Relaxed point defects in Al8SbAs7 (F-43m)

Each is one defect in a periodic cell, named by the atoms that it adds and removes. Nearby atoms may have rearranged, and its site needn't be the most stable one. Unless it was free, the lattice is the bulk crystal's, which may come from another functional.

Be in place of one Al atom (Al31As28BeSb4, charge -1), relaxed in r2SCAN:
64
Lattice="0 11.4845 0 -11.4845 0 0 0 0 11.4845" pbc="T T T"
As -2.868 2.867 0.002
Sb -5.755 5.73 0.009
As -8.619 8.618 0.002
Sb -11.384 0.101 0.094
As -8.712 2.773 0.091
Al -4.316 1.429 1.43
Al -1.394 4.27 1.449
Al -10.056 7.17 1.431
Al -7.216 10.091 1.45
Be -9.997 1.49 1.513
Al -7.279 4.208 1.471
Al -4.251 7.235 1.491
Al -1.458 10.028 1.454
As -8.696 0.085 2.782
As -11.401 2.79 2.782
As -2.864 0.006 2.862
As -5.746 2.869 2.869
As -8.617 5.74 2.87
As -2.861 5.728 2.864
As -11.48 8.622 2.862
As -5.757 8.625 2.864
Al -7.271 1.47 4.215
Al -10.016 4.214 4.215
Al -1.487 7.236 4.24
Al -4.249 9.999 4.24
Al -1.393 1.455 4.268
Al -4.314 4.306 4.304
Al -7.179 7.172 4.305
Al -10.031 10.092 4.267
As -11.483 0.002 5.731
Sb -5.75 0.005 5.733
As -8.616 2.87 5.738
As -2.864 2.866 5.725
Sb -11.48 5.735 5.733
As -5.745 5.74 5.742
As -8.62 8.622 5.725
As -2.872 8.613 5.739
Al -10.056 1.43 7.173
Al -4.251 1.493 7.237
Al -1.493 4.246 7.232
Al -7.182 4.304 7.175
Al -9.992 7.235 7.237
Al -4.313 7.173 7.171
Al -7.24 9.993 7.231
Al -1.429 10.057 7.166
As -8.618 0 8.615
As -5.762 2.862 8.626
As -0.001 2.868 8.615
As -8.624 5.723 8.626
As -2.877 5.743 8.611
As -5.743 8.609 8.611
As -0.006 8.623 8.62
As -2.862 11.48 8.62
Al -1.46 1.463 10.027
Al -4.255 4.243 9.996
Al -7.243 7.23 9.997
Al -10.023 10.026 10.027
Al -7.223 1.448 10.096
Al -10.038 4.262 10.096
Al -1.433 7.169 10.052
Al -4.317 10.053 10.052
As -0.002 5.736 11.482
As -2.866 8.62 11.477
As -5.75 11.483 11.482

Mg in place of one Al atom (Al63As56MgSb8, charge -1), relaxed in r2SCAN:
128
Lattice="-11.4845 0 11.4845 0 11.4845 11.4845 -11.4845 11.4845 0" pbc="T T T"
As -2.865 2.87 0.004
As -8.612 8.616 0.002
As -5.736 2.869 2.87
As -0.086 2.922 2.925
As -8.615 5.748 2.869
As -2.886 5.75 2.873
As -11.482 8.617 2.871
As -5.735 8.6 2.872
As -8.562 11.398 2.922
As -14.35 11.486 2.871
Al -4.311 4.314 4.313
Al -7.173 7.176 4.313
Al -10.029 10.043 4.314
Al -12.928 12.941 4.316
As -8.615 2.869 5.749
Sb -11.488 5.743 5.744
As -5.742 5.743 5.743
As -8.613 8.6 5.75
Sb -17.225 11.481 5.743
As -11.488 11.482 5.731
As -8.62 14.348 5.729
As -2.885 2.872 5.752
As -2.87 8.615 5.75
Sb -5.727 11.486 5.759
Sb -11.482 17.243 5.761
Al -7.172 4.314 7.175
Al -9.986 7.237 7.237
Al -4.311 7.176 7.176
Al -7.235 9.988 7.234
Al -12.913 10.056 7.166
Al -10.056 12.914 7.16
Al -15.732 12.982 7.238
Al -12.981 15.736 7.236
As -11.48 2.87 8.619
As -5.734 2.871 8.6
As -8.613 5.749 8.6
As -2.869 5.749 8.616
As -11.494 8.609 8.611
As -5.736 8.615 8.616
As -0.003 8.613 8.614
As -20.097 11.486 8.618
As -14.358 11.473 8.611
As -8.617 11.488 8.611
As -2.87 11.481 8.614
As -11.48 14.352 8.611
As -5.748 14.357 8.609
As -8.611 17.219 8.608
Al -10.028 4.315 10.043
Al -7.235 7.234 9.988
Al -9.991 9.986 9.986
Al -18.653 12.94 10.042
Al -7.173 12.915 10.049
Al -12.983 12.978 9.986
Al -15.734 15.735 9.988
Al -10.055 15.797 10.049
Al -12.913 7.166 10.056
Al -15.803 10.055 10.056
Al -4.305 10.055 10.053
Al -12.915 18.665 10.054
As -8.56 2.921 11.399
Sb -17.224 5.742 11.48
As -11.487 5.73 11.483
As -14.358 8.609 11.475
As -8.617 8.61 11.49
As -2.871 8.612 11.481
Sb -22.962 11.485 11.49
As -17.237 11.481 11.482
Sb -11.487 11.481 11.482
As -5.742 11.485 11.486
As -14.358 14.352 11.489
As -8.613 14.355 11.478
Sb -17.209 17.243 11.488
As -11.483 17.225 11.485
Al -12.927 4.316 12.942
Al -10.056 7.161 12.914
Al -18.655 10.043 12.939
Al -7.173 10.05 12.914
Al -15.809 12.914 12.913
Al -4.3 12.916 12.915
Al -18.722 15.731 12.939
Al -12.92 15.797 12.914
Al -10.054 18.67 12.915
Al -15.733 7.238 12.983
Al -12.983 9.986 12.978
Mg -21.424 13.033 13.032
Al -9.991 12.978 12.978
Al -7.234 15.735 12.979
Al -15.724 18.73 12.976
Al -12.965 21.489 12.952
As -8.621 5.727 14.349
As -17.24 14.348 14.349
As -11.48 8.609 14.353
As -5.749 8.608 14.357
As -14.359 11.488 14.353
As -8.613 11.477 14.356
As -11.491 14.354 14.356
As -14.36 17.219 14.357
Al -12.982 7.234 15.736
Al -15.736 9.988 15.735
Al -18.724 12.939 15.73
Al -7.235 12.98 15.734
Al -21.515 15.732 15.732
Al -9.99 15.735 15.734
Al -12.976 18.723 15.725
Al -15.73 21.478 15.725
Al -10.055 10.05 15.796
Al -12.92 12.914 15.797
Al -15.807 15.784 15.784
Al -18.669 18.646 15.784
As -8.611 8.608 17.22
As -11.484 11.484 17.227
As -14.36 14.356 17.221
As -17.231 17.221 17.221
As -14.358 20.095 17.228
Al -18.669 15.784 18.645
Al -12.916 10.054 18.665
Al -10.054 12.915 18.669
Al -15.724 12.974 18.729
Al -12.975 15.725 18.723
Al -21.477 18.73 18.73
Al -15.798 18.655 18.654
Al -18.727 21.477 18.722
As -14.357 17.228 20.095
As -17.223 20.094 20.094
Al -12.963 12.952 21.491
Al -15.729 15.724 21.477
Al -18.727 18.722 21.476
Al -21.499 21.488 21.488

Mg in place of one Al atom (Al63As56MgSb8, atomic moments summing to 0.5 μB), relaxed in r2SCAN:
128
Lattice="-11.4845 0 11.4845 0 11.4845 11.4845 -11.4845 11.4845 0" pbc="T T T"
As -2.88 2.883 0.007
As -8.595 8.604 0.013
As -2.883 0.012 2.888
As -5.734 2.875 2.874
As -0.114 2.912 2.91
As -8.609 5.749 2.873
As -2.887 5.757 2.876
As -11.47 8.604 2.886
As -5.729 8.602 2.879
As -8.568 11.385 2.914
Al -4.31 4.319 4.316
Al -7.168 7.177 4.316
Al -10.029 10.041 4.328
Al -12.939 12.936 4.338
Sb -5.74 0.001 5.742
As -8.609 2.875 5.748
Sb -11.481 5.744 5.743
As -5.735 5.75 5.748
As -11.488 11.481 5.737
As -8.622 14.343 5.727
As -2.886 2.881 5.76
Sb -0.001 5.755 5.753
As -8.605 8.603 5.753
Al -7.167 4.319 7.172
Al -9.988 7.245 7.235
Al -4.303 7.183 7.178
Al -7.234 9.994 7.238
Al -12.915 10.054 7.169
Al -10.058 12.913 7.165
Al -15.727 12.979 7.238
Al -12.977 15.738 7.244
As -8.594 0.012 8.601
As -11.478 2.882 8.603
As -5.722 2.88 8.595
As -14.358 5.748 8.608
As -8.609 5.757 8.594
As -2.862 5.76 8.62
As -11.494 8.612 8.611
As -5.731 8.619 8.618
As -14.356 11.474 8.612
As -8.617 11.491 8.611
As -11.478 14.353 8.612
As -5.752 14.358 8.609
As -8.609 17.214 8.611
Al -10.042 4.337 10.026
Al -7.241 7.244 9.987
Al -9.992 9.99 9.985
Al -18.625 12.934 10.026
Al -7.175 12.918 10.049
Al -12.979 12.977 9.985
Al -15.72 15.734 9.987
Al -12.916 7.173 10.053
Al -15.797 10.054 10.053
Al -4.308 10.065 10.054
Al -10.052 15.793 10.051
Al -12.903 18.664 10.06
As -8.571 2.913 11.365
Sb -0.049 11.447 11.431
Sb -17.221 5.745 11.487
As -11.489 5.738 11.48
Sb -5.729 5.755 11.475
As -14.355 8.613 11.476
As -8.618 8.616 11.49
As -2.858 8.628 11.483
As -17.229 11.481 11.481
Sb -11.482 11.486 11.481
As -5.743 11.488 11.484
As -14.351 14.352 11.489
As -8.611 14.357 11.479
As -11.48 17.225 11.485
Al -12.94 4.335 12.929
Al -10.059 7.169 12.909
Al -18.637 10.04 12.939
Al -7.176 10.056 12.912
Al -15.799 12.913 12.908
Al -4.312 12.92 12.916
Al -12.913 15.793 12.913
Al -10.05 18.658 12.916
Al -15.73 7.245 12.982
Al -12.978 9.992 12.974
Al -9.989 12.98 12.977
Al -18.729 15.719 12.952
Al -7.233 15.736 12.979
Al -15.723 18.729 12.993
Al -12.974 21.482 13.031
Mg -21.4 13.043 13.052
As -8.626 5.726 14.341
As -17.238 14.341 14.345
As -11.476 8.616 14.35
As -5.756 8.608 14.354
As -14.352 11.492 14.351
As -8.612 11.481 14.356
As -11.486 14.356 14.356
As -14.356 17.213 14.355
Al -12.976 7.243 15.728
Al -15.727 9.995 15.733
Al -18.726 12.937 15.725
Al -7.234 12.982 15.733
Al -21.502 15.719 15.721
Al -9.987 15.736 15.733
Al -12.982 18.715 15.733
Al -15.741 21.469 15.734
Al -10.054 10.056 15.792
Al -12.915 12.918 15.793
Al -15.808 15.785 15.785
Al -18.668 18.642 15.783
As -14.347 8.619 17.235
As -8.612 8.608 17.212
Sb -17.209 11.486 17.241
As -11.482 11.488 17.227
As -14.358 14.356 17.215
As -17.233 17.219 17.218
As -14.359 20.094 17.23
Al -18.666 15.785 18.643
Al -12.911 10.063 18.659
Al -10.05 12.921 18.656
Al -15.727 12.986 18.725
Al -12.983 15.736 18.712
Al -21.457 18.728 18.729
Al -15.8 18.653 18.651
Al -18.715 21.469 18.711
As -11.481 8.629 20.108
As -14.352 11.484 20.098
As -17.22 20.094 20.093
Al -12.988 13.01 21.465
Al -15.738 15.736 21.468
Al -18.715 18.716 21.471
Al -21.421 21.481 21.478

Sn in place of one Sb atom (Al64As56Sb7Sn, charge -1), relaxed in r2SCAN:
128
Lattice="-11.4845 0 11.4845 0 11.4845 11.4845 -11.4845 11.4845 0" pbc="T T T"
As -5.737 2.87 2.87
As -8.617 5.75 2.868
As -2.872 5.736 2.872
As -5.751 8.614 2.87
As -11.482 14.36 2.876
Al -4.312 4.311 4.312
Al -7.176 7.174 4.311
Al -10.053 10.055 4.292
Al -12.917 12.918 4.295
As -8.615 2.869 5.748
As -2.87 2.87 5.737
As -5.744 5.741 5.744
As -14.356 8.611 5.747
As -8.616 8.616 5.734
As -11.485 11.484 5.737
Sb -5.743 11.487 5.743
As -8.612 14.355 5.747
Sb -11.482 17.225 5.742
As -2.871 8.614 5.75
Al -7.176 4.31 7.175
Al -9.988 7.235 7.234
Al -4.312 7.174 7.175
Al -7.234 9.988 7.234
Al -12.914 10.055 7.17
Al -10.055 12.915 7.169
Al -15.734 12.982 7.235
Al -12.982 15.736 7.235
As -5.748 2.87 8.615
As -14.355 5.745 8.613
As -8.615 5.737 8.615
As -2.868 5.749 8.616
As -17.221 8.611 8.613
As -11.489 8.611 8.613
As -5.735 8.616 8.615
As -14.357 11.479 8.613
As -8.612 11.488 8.612
As -11.48 14.356 8.612
As -5.746 14.355 8.613
As -8.612 17.22 8.612
Al -7.234 7.235 9.987
Al -9.989 9.99 9.989
Al -12.98 12.98 9.989
Al -15.734 15.735 9.988
Al -10.052 4.295 10.052
Al -12.914 7.169 10.056
Al -15.8 10.055 10.055
Al -4.293 10.054 10.053
Al -18.674 12.918 10.052
Al -7.169 12.915 10.055
Al -10.054 15.8 10.054
Al -12.915 18.676 10.053
As -11.485 5.734 11.485
As -14.357 8.611 11.481
As -8.613 8.611 11.49
As -17.233 11.484 11.484
Sb -11.485 11.483 11.485
As -5.737 11.484 11.486
As -20.093 14.359 11.488
As -14.357 14.355 11.489
As -8.612 14.356 11.48
As -2.876 14.36 11.483
Sb -17.226 17.226 11.488
As -11.485 17.231 11.485
Sb -5.742 17.225 11.482
As -14.361 20.092 11.489
Sn -11.483 22.962 11.485
Al -12.919 4.297 12.919
Al -10.056 7.169 12.914
Al -18.675 10.053 12.917
Al -7.17 10.055 12.915
Al -21.509 12.949 12.946
Al -15.8 12.914 12.915
Al -4.296 12.918 12.917
Al -12.915 15.8 12.915
Al -10.054 18.677 12.915
Al -12.951 21.508 12.949
Al -15.736 7.235 12.983
Al -12.98 9.989 12.981
Al -9.989 12.98 12.98
Al -18.723 15.73 12.972
Al -7.236 15.736 12.982
Al -15.73 18.723 12.973
As -8.613 5.745 14.356
As -11.481 8.611 14.358
As -5.747 8.612 14.356
As -20.095 11.489 14.357
As -14.357 11.488 14.358
As -8.613 11.479 14.357
As -17.222 14.355 14.356
As -11.489 14.355 14.357
As -14.356 17.221 14.357
As -11.49 20.093 14.359
As -14.363 22.966 14.363
Al -12.983 7.234 15.736
Al -15.736 9.987 15.736
Al -18.724 12.971 15.729
Al -7.235 12.982 15.735
Al -21.481 15.73 15.73
Al -9.988 15.736 15.734
Al -12.972 18.723 15.73
Al -15.73 21.48 15.731
Al -10.055 10.055 15.8
Al -12.915 12.914 15.8
Al -15.793 15.793 15.794
Al -18.66 18.659 15.793
As -8.613 8.611 17.222
As -11.484 11.484 17.234
As -14.356 14.355 17.223
As -17.225 17.226 17.226
Sb -11.488 17.226 17.227
Sb -17.226 22.966 17.227
Al -12.917 10.053 18.675
Al -10.052 12.917 18.675
Al -15.729 12.971 18.724
Al -12.971 15.729 18.724
Al -18.658 15.794 18.659
Al -21.481 18.722 18.723
Al -15.793 18.659 18.66
Al -18.722 21.48 18.722
As -14.358 11.488 20.096
As -11.487 14.358 20.095
As -22.964 20.092 20.092
As -20.091 22.965 20.091
Al -12.945 12.947 21.51
Al -15.73 15.73 21.481
Al -18.722 18.722 21.481
Al -21.503 21.506 21.503
As -20.092 20.092 22.964

Sn in place of one Sb atom (Al64As56Sb7Sn, charge +1, atomic moments summing to 1 μB), relaxed in r2SCAN:
128
Lattice="-11.4845 0 11.4845 0 11.4845 11.4845 -11.4845 11.4845 0" pbc="T T T"
Sb -5.744 5.745 0.009
As -8.608 8.613 0.029
As -2.87 0.029 2.875
As -5.732 2.868 2.872
As -0.008 2.859 2.865
As -8.607 5.743 2.876
As -2.864 5.725 2.867
As -11.454 8.605 2.89
As -5.738 8.603 2.876
As -8.575 11.454 2.914
Al -4.308 4.311 4.31
Al -7.168 7.171 4.316
Al -10.04 10.049 4.343
Al -12.907 12.921 4.331
Sb -5.742 0.013 5.744
As -8.613 2.87 5.748
As -2.869 2.873 5.741
Sb -11.475 5.743 5.742
As -5.738 5.737 5.744
Sb -0.01 5.744 5.745
As -2.868 8.607 5.744
Sb -5.745 11.469 5.741
As -14.358 8.614 5.752
As -8.606 8.601 5.751
As -11.483 11.482 5.753
As -8.617 14.357 5.753
Al -7.174 4.312 7.173
Al -9.989 7.232 7.248
Al -4.31 7.175 7.172
Al -7.235 9.987 7.246
Al -12.916 10.053 7.183
Al -10.053 12.916 7.184
Al -15.726 12.984 7.245
Al -12.98 15.732 7.245
As -8.615 0.033 8.613
As -5.747 2.873 8.615
As -8.615 5.724 8.621
As -14.36 5.751 8.612
As -2.871 5.751 8.616
As -17.223 8.619 8.618
As -11.49 8.611 8.616
As -5.736 8.605 8.618
As -0.024 8.627 8.622
As -14.355 11.479 8.616
As -8.613 11.487 8.616
As -2.915 11.472 8.57
As -11.481 14.355 8.616
As -5.758 14.359 8.611
As -8.622 17.226 8.62
Al -7.243 7.236 9.99
Al -9.991 9.99 9.991
Al -4.324 10.063 10.046
Al -12.978 12.978 9.995
Al -15.727 15.732 9.991
Al -10.067 4.306 10.052
Al -12.917 7.176 10.053
Al -15.79 10.056 10.057
Al -18.644 12.924 10.062
Al -7.179 12.918 10.053
Al -10.055 15.79 10.058
Al -12.915 18.647 10.06
Sn -11.51 0.057 11.467
As -8.627 2.854 11.481
As -11.485 5.741 11.482
Sb -5.742 5.743 11.48
As -14.354 8.613 11.479
As -8.614 8.611 11.489
As -2.859 8.63 11.469
As -17.224 11.484 11.486
Sb -11.483 11.483 11.486
As -5.747 11.484 11.485
As -14.356 14.356 11.491
As -8.613 14.355 11.482
As -11.484 17.223 11.489
Al -12.916 4.305 12.9
Al -10.056 7.176 12.912
Al -18.634 10.052 12.927
Al -7.18 10.055 12.913
Al -15.791 12.916 12.916
Al -4.319 12.926 12.899
Al -12.917 15.792 12.918
Al -10.05 18.639 12.922
Al -15.722 7.234 12.979
Al -12.979 9.992 12.978
Al -21.418 12.94 13.048
Al -9.992 12.98 12.979
Al -18.722 15.731 12.989
Al -7.236 15.728 12.981
Al -15.734 18.723 12.989
Al -12.992 21.43 13.048
As -8.618 5.746 14.353
As -11.479 8.612 14.353
As -5.751 8.615 14.355
As -14.356 11.489 14.355
As -8.613 11.48 14.354
As -17.221 14.355 14.354
As -11.49 14.357 14.356
As -14.355 17.225 14.354
Al -12.979 7.236 15.723
Al -15.727 9.989 15.73
Al -7.241 12.982 15.725
Al -21.468 15.733 15.737
Al -9.988 15.729 15.73
Al -12.986 18.715 15.744
Al -15.736 21.459 15.738
Al -10.056 10.057 15.787
Al -12.92 12.92 15.79
Al -18.705 12.989 15.753
Al -15.801 15.801 15.794
Al -18.663 18.656 15.795
As -8.618 8.617 17.22
As -11.487 11.486 17.218
As -14.362 14.36 17.213
As -17.232 17.231 17.225
Al -12.927 10.065 18.641
Al -10.071 12.929 18.644
Al -15.757 12.991 18.699
Al -12.994 15.743 18.708
Al -18.663 15.803 18.66
Al -21.47 18.724 18.722
Al -15.801 18.657 18.661
Al -18.721 21.461 18.718
As -11.492 14.366 20.082
Al -13.03 12.968 21.408
Al -21.42 21.431 21.448
Al -15.744 15.74 21.464
Al -18.718 18.718 21.471
As -14.363 14.357 22.959

Sn in place of one Sb atom (Al64As56Sb7Sn, atomic moments summing to 0.5 μB), loosely relaxed in r2SCAN:
128
Lattice="-11.4845 0 11.4845 0 11.4845 11.4845 -11.4845 11.4845 0" pbc="T T T"
Sn -0.044 0.067 0.029
Sb -5.745 5.747 0.008
As -8.607 8.608 0.04
As -5.728 2.863 2.87
As -8.603 5.735 2.881
As -5.733 8.611 2.877
Al -4.303 4.31 4.306
Al -7.167 7.175 4.313
Al -10.049 10.056 4.298
Al -12.899 12.911 4.286
Sb -5.742 0.003 5.745
As -2.86 2.86 5.719
Sb -11.484 5.744 5.743
As -5.734 5.74 5.739
As -14.358 8.615 5.746
As -8.613 8.613 5.731
As -11.482 11.482 5.733
Sb -5.744 11.486 5.74
As -8.616 14.358 5.749
As -8.608 2.868 5.755
As -2.865 8.613 5.753
Al -7.167 4.317 7.174
Al -9.988 7.24 7.232
Al -4.31 7.176 7.174
Al -7.239 9.991 7.231
Al -12.912 10.054 7.168
Al -10.054 12.914 7.168
Al -15.719 12.981 7.231
Al -12.975 15.724 7.226
As -11.488 2.893 8.599
As -5.738 2.868 8.606
As -8.613 5.739 8.608
As -2.869 5.735 8.602
As -14.363 5.755 8.611
As -17.227 8.619 8.62
As -11.49 8.614 8.611
As -5.741 8.613 8.608
As -0.023 8.618 8.629
As -14.35 11.477 8.61
As -8.615 11.488 8.611
As -2.891 11.488 8.601
As -11.478 14.353 8.611
As -5.755 14.361 8.613
As -8.618 17.227 8.621
As -8.641 0.023 8.653
Al -10.052 4.312 10.048
Al -7.238 7.239 9.987
Al -9.991 9.991 9.988
Al -4.316 10.059 10.045
Al -12.976 12.978 9.99
Al -15.727 15.731 9.987
Al -12.914 7.174 10.051
Al -15.79 10.058 10.056
Al -18.644 12.933 10.065
Al -7.176 12.917 10.05
Al -10.055 15.793 10.055
Al -12.927 18.642 10.054
As -8.587 2.898 11.478
As -11.484 5.742 11.483
Sb -5.743 5.74 11.476
As -14.352 8.613 11.479
As -8.614 8.614 11.489
As -2.899 8.583 11.463
As -17.219 11.486 11.488
Sb -11.481 11.485 11.487
As -5.747 11.484 11.484
As -14.351 14.356 11.49
As -8.613 14.355 11.481
As -11.483 17.223 11.488
Al -12.91 4.301 12.911
Al -10.055 7.175 12.914
Al -18.643 10.063 12.937
Al -7.177 10.055 12.916
Al -15.79 12.919 12.919
Al -4.304 12.916 12.903
Al -12.915 15.795 12.92
Al -10.052 18.639 12.935
Al -12.951 21.397 12.928
Al -15.723 7.236 12.982
Al -12.978 9.993 12.98
Al -21.434 12.971 12.953
Al -9.99 12.982 12.982
Al -18.713 15.744 12.986
Al -7.231 15.726 12.983
Al -15.746 18.71 12.982
As -2.844 11.475 14.32
As -14.345 5.733 14.354
As -8.614 5.755 14.36
As -11.478 8.615 14.357
As -5.754 8.613 14.359
As -20.078 11.486 14.368
As -14.351 11.491 14.36
As -8.614 11.48 14.359
As -22.957 14.358 14.351
As -17.218 14.358 14.357
As -11.488 14.356 14.362
As -14.36 17.218 14.357
As -11.474 20.073 14.368
Al -12.976 7.239 15.735
Al -15.725 9.993 15.741
Al -18.716 12.983 15.736
Al -7.237 12.983 15.732
Al -21.472 15.736 15.732
Al -9.988 15.73 15.741
Al -12.982 18.712 15.738
Al -15.725 21.469 15.72
Al -10.057 10.059 15.799
Al -12.916 12.921 15.801
Al -15.799 15.797 15.798
Al -18.664 18.663 15.803
As -8.619 8.622 17.234
As -11.485 11.488 17.234
As -14.36 14.359 17.222
Sb -22.964 17.232 17.232
As -17.233 17.23 17.231
Al -12.925 10.068 18.666
Al -10.067 12.932 18.664
Al -15.744 12.984 18.716
Al -12.985 15.744 18.716
Al -18.665 15.798 18.659
Al -21.477 18.726 18.731
Al -15.801 18.664 18.657
Al -18.733 21.477 18.739
Al -12.982 12.979 21.457
Al -15.741 15.741 21.47
Al -18.722 18.723 21.481
Al -21.474 21.426 21.505
As -14.367 14.368 22.964

Sn in place of one Sb atom (Al64As56Sb7Sn, charge +2, atomic moments summing to 0.5 μB), relaxed in r2SCAN:
128
Lattice="-11.4845 0 11.4845 0 11.4845 11.4845 -11.4845 11.4845 0" pbc="T T T"
Sb -5.747 5.75 0.012
As -8.605 8.607 0.045
As -2.853 0.035 2.86
As -5.727 2.866 2.875
As -0.013 2.867 2.869
As -8.6 5.732 2.885
As -2.866 5.727 2.869
As -11.439 8.6 2.894
As -5.738 8.6 2.881
As -8.573 11.454 2.919
Al -4.307 4.312 4.312
Al -7.165 7.166 4.321
Al -12.901 12.92 4.336
Al -10.032 10.05 4.352
Sb -5.742 0.021 5.744
As -2.871 2.871 5.74
As -5.737 5.734 5.749
Sb -0.014 5.749 5.745
Sb -11.473 5.75 5.742
As -2.872 8.604 5.745
Sb -5.748 11.474 5.742
As -8.61 2.868 5.754
As -14.353 8.621 5.753
As -8.602 8.597 5.755
As -11.48 11.482 5.755
As -8.619 14.358 5.755
Al -7.175 4.312 7.177
Al -4.311 7.171 7.175
Al -12.912 10.058 7.186
Al -10.052 12.914 7.185
Al -12.979 15.721 7.245
Al -9.989 7.234 7.254
Al -7.236 9.983 7.251
Al -15.722 12.982 7.252
As -8.632 0.039 8.628
As -5.75 2.872 8.615
As -8.616 5.725 8.622
As -2.874 5.742 8.614
As -14.364 5.762 8.609
As -17.222 8.623 8.62
As -11.491 8.615 8.618
As -5.736 8.603 8.619
As -0.039 8.623 8.618
As -14.354 11.479 8.62
As -8.613 11.488 8.618
As -2.917 11.475 8.569
As -11.478 14.353 8.618
As -5.763 14.362 8.608
As -8.624 17.226 8.62
Al -7.248 7.238 9.991
Al -9.993 9.989 9.993
Al -4.327 10.065 10.041
Al -12.979 12.979 9.995
Al -15.73 15.722 9.994
Al -10.071 4.313 10.056
Al -12.919 7.18 10.054
Al -15.79 10.06 10.062
Al -18.643 12.922 10.07
Al -7.179 12.916 10.052
Al -10.055 15.786 10.059
Al -12.917 18.63 10.059
Sn -11.517 0.089 11.466
As -8.627 2.861 11.477
As -11.489 5.747 11.483
Sb -5.742 5.749 11.478
As -14.355 8.617 11.479
As -8.615 8.615 11.491
As -2.86 8.627 11.457
As -17.225 11.484 11.491
Sb -11.485 11.489 11.488
As -5.746 11.484 11.481
As -14.357 14.354 11.494
As -8.613 14.352 11.48
As -11.483 17.216 11.49
Al -12.917 4.312 12.9
Al -10.06 7.18 12.91
Al -18.629 10.054 12.936
Al -7.182 10.061 12.909
Al -15.793 12.916 12.919
Al -4.322 12.924 12.894
Al -12.916 15.786 12.917
Al -10.043 18.618 12.928
Al -15.72 7.237 12.982
Al -12.981 9.991 12.98
Al -9.993 12.981 12.98
Al -18.726 15.73 12.995
Al -7.233 15.714 12.981
Al -15.734 18.721 12.996
Al -12.989 21.39 13.047
Al -21.411 12.947 13.06
As -8.619 5.756 14.353
As -11.479 8.616 14.353
As -5.754 8.622 14.351
As -14.359 11.491 14.356
As -8.616 11.48 14.352
As -17.222 14.359 14.355
As -11.492 14.355 14.357
As -14.352 17.225 14.351
Al -12.981 7.24 15.72
Al -15.727 9.986 15.731
Al -7.247 12.981 15.721
Al -21.464 15.733 15.737
Al -9.99 15.718 15.735
Al -12.991 18.712 15.743
Al -15.73 21.447 15.731
Al -10.062 10.063 15.785
Al -12.924 12.92 15.789
Al -18.707 12.991 15.753
Al -15.802 15.804 15.793
Al -18.661 18.658 15.796
As -8.623 8.623 17.216
As -11.493 11.487 17.218
As -14.365 14.363 17.21
As -17.234 17.233 17.224
Al -12.934 10.069 18.636
Al -10.079 12.928 18.64
Al -15.759 12.994 18.698
Al -13 15.743 18.707
Al -18.665 15.804 18.656
Al -21.465 18.72 18.719
Al -15.805 18.66 18.655
Al -18.727 21.449 18.723
As -11.491 14.374 20.079
Al -13.037 12.978 21.399
Al -21.417 21.387 21.445
Al -15.746 15.739 21.456
Al -18.718 18.715 21.464
As -14.368 14.366 22.961

Co in place of one Al atom (Al31As28CoSb4, atomic moments summing to 1.8 μB), loosely relaxed in r2SCAN:
64
Lattice="0 11.4845 0 -11.4845 0 0 0 0 11.4845" pbc="T T T"
As -8.686 2.8 0.027
As -2.894 2.884 0.008
As -8.602 8.592 0.008
Sb -11.414 0.071 0.075
Al -4.326 1.422 1.427
Al -1.44 4.31 1.433
Al -10.063 7.16 1.428
Al -7.176 10.045 1.434
Co -9.975 1.511 1.549
Al -7.261 4.225 1.457
Al -4.243 7.243 1.487
Al -1.478 10.007 1.523
As -0.009 2.809 2.805
As -8.677 11.477 2.805
As -2.887 0.006 2.878
As -5.753 2.867 2.856
As -8.618 5.732 2.856
As -2.881 5.737 2.873
As -11.48 8.599 2.878
As -5.748 8.605 2.873
Al -7.261 1.48 4.214
Al -10.006 4.225 4.214
Al -1.439 1.436 4.305
Al -4.329 4.306 4.304
Al -7.18 7.156 4.303
Al -1.506 7.234 4.251
Al -10.049 10.046 4.304
Al -4.252 9.98 4.251
As -8.626 2.86 5.724
As -2.881 2.875 5.733
As -5.748 5.738 5.742
Sb -0.007 5.741 5.737
As -8.611 8.605 5.733
Sb -5.745 11.479 5.736
As -0.004 11.481 5.732
As -2.869 8.617 5.756
Al -10.061 1.425 7.162
Al -4.247 1.503 7.243
Al -7.185 4.3 7.16
Al -1.503 4.252 7.231
Al -9.982 7.238 7.243
Al -4.314 7.172 7.171
Al -7.233 9.983 7.231
Al -1.425 10.06 7.177
As -8.602 0.013 8.598
As -2.846 0.002 8.638
As -11.473 2.884 8.598
As -5.758 2.871 8.608
As -8.615 5.727 8.609
As -2.871 5.755 8.611
As -5.73 8.615 8.611
As 0.001 8.64 8.638
Al -1.471 1.546 10.017
Al -4.26 4.255 9.978
Al -7.231 7.226 9.978
Al -9.94 10.015 10.016
Al -7.191 1.446 10.066
Al -10.04 4.294 10.066
Al -1.429 7.177 10.057
Al -4.309 10.057 10.057
Sb -5.741 5.745 11.479
As -0.007 5.735 11.477
As -2.849 8.637 11.479
As -5.751 11.479 11.477
